Relaxed point defects in Sc2MnFe3 (R-3m)

Each is one defect in a periodic cell, named by the atoms that it adds and removes. Nearby atoms may have rearranged, and its site needn't be the most stable one. Unless it was free, the lattice is the bulk crystal's, which may come from another functional.

One Fe vacancy (Fe23Mn8Sc16, net moment 0.5 μB), relaxed in r2SCAN:
47
Lattice="0 5.8062 -8.179 -5.0283 -2.9031 -8.179 -5.0283 2.9031 8.179" pbc="T T T"
Mn -5.028 0.022 -12.287
Sc -5.061 2.915 -11.809
Fe -5.027 -1.458 -10.214
Fe -6.298 0.779 -10.216
Fe -7.543 2.899 -10.214
Sc -5.051 2.917 -8.728
Mn -7.543 1.471 -8.198
Sc -5.025 0.021 -7.693
Sc -7.543 4.375 -7.702
Sc -2.514 4.419 -7.643
Fe -3.746 -2.155 -6.098
Fe -6.31 -2.144 -6.117
Fe -2.514 -0.013 -6.115
Fe -6.261 2.206 -6.134
Fe -3.793 2.217 -6.14
Fe -5.024 4.342 -6.125
Fe -0.004 4.342 -6.125
Sc -5.03 0.018 -4.677
Sc -7.543 4.329 -4.722
Sc -2.514 4.374 -4.665
Mn -7.543 -1.423 -4.105
Mn -5.028 2.925 -4.108
Mn -2.514 -1.432 -4.044
Sc -7.543 1.475 -3.596
Sc -2.514 1.486 -3.607
Sc -4.996 5.818 -3.63
Fe -6.252 -0.704 -2.04
Fe -3.811 -0.651 -2.039
Fe -1.218 -0.651 -2.039
Fe -5.029 1.445 -2.035
Fe -8.778 3.565 -2.011
Fe -6.307 3.565 -2.011
Fe -3.759 3.683 -2.037
Sc -7.543 1.46 -0.563
Sc -2.514 1.482 -0.571
Sc -5.005 5.82 -0.549
Mn -5.023 0.011 -0.009
Mn -0.005 0.011 -0.009
Mn -7.543 4.359 -0.038
Sc -5.032 2.924 0.486
Fe -6.263 5.12 2.039
Fe -3.795 5.109 2.045
Fe -6.311 0.748 2.081
Fe -3.746 0.759 2.062
Fe -2.514 2.896 2.052
Sc -5.027 2.921 3.502
Fe -3.805 2.199 6.139
